Crystal record: Li2SiSSe2 (Imm2)

Li2SiSSe2 was derived from Cu2GeSSe2 (Imm2; itself a constructed crystal) by replacing Cu by Li, then replacing Ge by Si.

The geometry is from HSE06 (our DFT code, 420 eV cutoff) under symmetry constraints. Single-point runs followed with RPA@r2SCAN (VASP). Values from r2SCAN (our DFT code) follow a separate relaxation.

Computing times, on virtual CPUs of a shared Intel Xeon server
Method | k-points | One run
HSE06 (our DFT code) | 4×4×4 | 2.5 min on 1 CPU
r2SCAN (our DFT code) | 7×7×7 | 2.8 min on 1 CPU
TPSS (VASP) | 7×7×7 | not given
MS0 (VASP) | 7×7×7 | not given
LC-ωPBE (our DFT code) | 4×4×4 | 3.7 min on 1 CPU
RPA@r2SCAN (VASP) | n/a | not given
One run is the wall time to compute the 6-atom cell from scratch, at fixed geometry with those k-points, plus any analysis of its bands, orbitals and charges, which differs between methods. Semilocal runs correct the energies, forces and stresses of HSE06 (our DFT code) and LC-ωPBE (our DFT code) for a coarse k-mesh, and a single run's time leaves them out. The RPA's time for a cell covers about twenty starts of its program, on the primitive cell and several k-meshes, which count as one run.

The formation energy's elemental references include the S8 molecule. The RPA's numerical error is about 5 meV per atom in a crystal with a clear gap and 15 in one without, or at times three times that, so it doesn't resolve smaller differences. The HSE06 k-mesh is coarse, which can put its gap about 0.05 eV off.

Property | HSE06 | r2SCAN | RPA@r2SCAN
Band gap (eV) | 1.42 | 0.88 | n/a
Formation energy (eV/atom) | −0.984 | −1.021 | −1.059
Volume per atom (Å³) | 21.29 | 21.33 | n/a
Harmonic-mean electron mass (m_e) | n/a | 0.440 | n/a
Harmonic-mean hole mass (m_e) | n/a | 0.75 | n/a

In HSE06 the gap is direct. LC-ωPBE typically makes a semiconductor's gap 4.5 eV too wide. The hybrid LC-ωPBE in our DFT code disagrees on the band gap, giving 6.33 eV. Local-orbital LDA in the program GPAW disagrees on the band gap, giving 0.42 eV.

At 0 K, HSE06 finds no imaginary vibration at the zone centre, though PBEsol in our DFT code finds almost no stiffness against one strain.

The crystal is orthorhombic (Imm2). Its primitive cell in extended XYZ format, in Å:
6
Lattice="-3.6791 0 0 0 0 -5.8474 1.8396 -5.9382 -2.9237" pbc="T T T"
S -1.84 0 -4.614
Li 0 -4.077 -5.854
Li -1.84 -1.861 -2.93
Si 0 0 -0.121
Se 0 -1.879 -1.277
Se -1.84 -4.059 -4.2